Relaxed crystal structures

K4ZnO3 (C2/m), relaxed in r2SCAN:
{"group": "C2/m", "cell": {"a": 7.168, "b": 11.291, "c": 8.459, "beta": 105.73}, "sites": [["K", "8j", 0.7269, 0.3452, 0.1117], ["K", "8j", 0.642, 0.1408, 0.3888], ["Zn", "4i", 1.0175, 0, 0.2857], ["O", "4i", 0.3006, 0, 0.3428], ["O", "8j", 0.909, 0.1525, 0.2286]]}

K6Zn2O5 (I-42m), relaxed in r2SCAN:
{"group": "I-42m", "cell": {"a": 7.101, "c": 9.72}, "sites": [["K", "4d", 0, 0.5, 0.25], ["K", "8i", 0.2171, 0.2171, 0.4403], ["Zn", "4e", 0, 0, 0.1993], ["O", "2a", 0, 0, 0], ["O", "8i", 0.1593, 0.1593, 0.697]]}

K4ZnO2(O2) (C2/m), relaxed in r2SCAN:
{"group": "C2/m", "cell": {"a": 12.076, "b": 6.952, "c": 9.072, "beta": 114.89}, "sites": [["K", "4i", 0.1085, 0, 0.4197], ["K", "8j", 0.2988, 0.266, 0.2159], ["K", "4g", 0, 0.2548, 0], ["Zn", "4i", 0.0637, 0.5, 0.4052], ["O", "4i", 0.1508, 0.5, 0.284], ["O", "4h", 0, 0.3003, 0.5], ["O", "4i", 0.1749, 0, 0.0051], ["O", "4i", 0.0648, 0, 0.8465]]}

K4O(O2) (I4/mcm), relaxed in r2SCAN:
{"group": "I4/mcm", "cell": {"a": 6.565, "c": 13.113}, "sites": [["K", "16l", 0.2052, 0.7052, 0.1297], ["O", "4a", 0, 0, 0.25], ["O", "8h", 0.4195, 0.9195, 0]]}

K2Zn6O7 (C2/m), relaxed in r2SCAN:
{"group": "C2/m", "cell": {"a": 5.484, "b": 9.58, "c": 8.448, "beta": 108.59}, "sites": [["K", "4g", 0, 0.3364, 0], ["Zn", "4i", 0.0636, 0, 0.2351], ["Zn", "8j", 0.1372, 0.3495, 0.3877], ["O", "2a", 0, 0, 0], ["O", "4i", 0.7161, 0, 0.2652], ["O", "8j", 0.2622, 0.1624, 0.3567]]}
